Relaxed surfaces of KHf2N3 (P-3m1)

Miller indices refer to the conventional cell with roughly a = 3.3 Å, c = 8.9 Å. A slab's termination, or an adsorbate's site, needn't be the most stable one. Unless it was free, the lattice is the bulk crystal's, which may come from another functional.

A (01-12) slab (10 Hf, 5 K and 15 N atoms), relaxed in r2SCAN:
30
Lattice="3.2577 0 0 0 10.6649 0 0 0 25.8067" pbc="T T F"
K 0 10.639 7.592
N 1.629 2.361 7.853
Hf 0 3.55 8.138
N 1.629 5.387 8.238
Hf 0 6.908 8.399
N 1.629 8.298 8.445
N 0 3.752 10.225
K 1.629 1.419 10.423
Hf 1.629 5.042 10.491
N 0 6.824 10.48
Hf 1.629 8.589 10.517
N 0 9.847 10.851
N 1.629 5.323 12.573
K 0 2.985 12.903
Hf 0 6.633 12.857
N 1.629 8.318 12.903
Hf 0 10.003 12.95
N 1.629 0.647 13.234
N 0 6.788 14.956
Hf 1.629 0.929 15.316
Hf 1.629 8.046 15.29
N 0 9.811 15.326
K 1.629 4.552 15.384
N 0 2.219 15.582
N 1.629 8.337 17.362
Hf 0 9.728 17.407
N 1.629 0.584 17.569
Hf 0 2.421 17.668
N 1.629 3.61 17.954
K 0 5.996 18.215

A (01-13) slab (20 Hf, 10 K and 30 N atoms), relaxed in r2SCAN:
60
Lattice="6.5155 0 0 -1.6289 12.3911 0 0 0 25.8628" pbc="T T F"
K 4.887 11.764 7.386
N -0.026 10.071 8.589
N 3.283 10.071 8.589
Hf 4.886 8.687 8.841
Hf 1.629 8.754 8.799
N 0.008 7.199 8.946
N 3.25 7.198 8.944
N 0.001 4.181 9.134
N 3.257 4.189 9.147
Hf 1.628 5.423 9.2
Hf 4.887 5.41 9.203
K 1.663 1.91 9.504
K 4.852 1.905 9.508
Hf 0.008 10.813 10.539
Hf 3.25 10.813 10.54
N 1.629 12.115 10.609
N 4.887 12.122 10.566
N 1.629 9.075 10.859
N 4.886 9.054 10.881
N 1.628 6.011 11.209
N 4.887 6.012 11.209
Hf 0.003 7.329 11.236
Hf 3.254 7.329 11.236
K 0.002 3.785 11.842
K 3.256 3.794 11.853
Hf 0 0.292 12.608
Hf 3.258 0.291 12.627
N 1.624 1.622 12.647
N 4.891 1.623 12.647
N 0 11.013 12.931
N 3.258 11.013 12.931
N 0.005 8.013 13.216
N 3.253 8.013 13.216
Hf 4.887 9.345 13.236
Hf 1.629 9.344 13.255
K 4.889 5.841 14.009
K 1.627 5.85 14.021
Hf 1.625 2.307 14.627
Hf 4.89 2.307 14.627
N 0.001 3.625 14.654
N 3.257 3.623 14.654
N 0 0.561 15.004
N 3.258 0.581 14.982
N 1.629 9.905 15.297
N 4.887 9.911 15.253
Hf -0.008 11.213 15.323
Hf 3.266 11.214 15.323
K -0.034 7.725 16.359
K 3.293 7.731 16.355
Hf 0 4.213 16.663
Hf 3.257 4.226 16.66
N 4.888 5.447 16.716
N 1.628 5.455 16.729
N 1.621 2.437 16.917
N 4.895 2.437 16.918
Hf 3.258 0.948 17.022
Hf 0 0.881 17.064
N 0.026 11.956 17.274
N 3.232 11.956 17.274
K 1.629 10.262 18.477
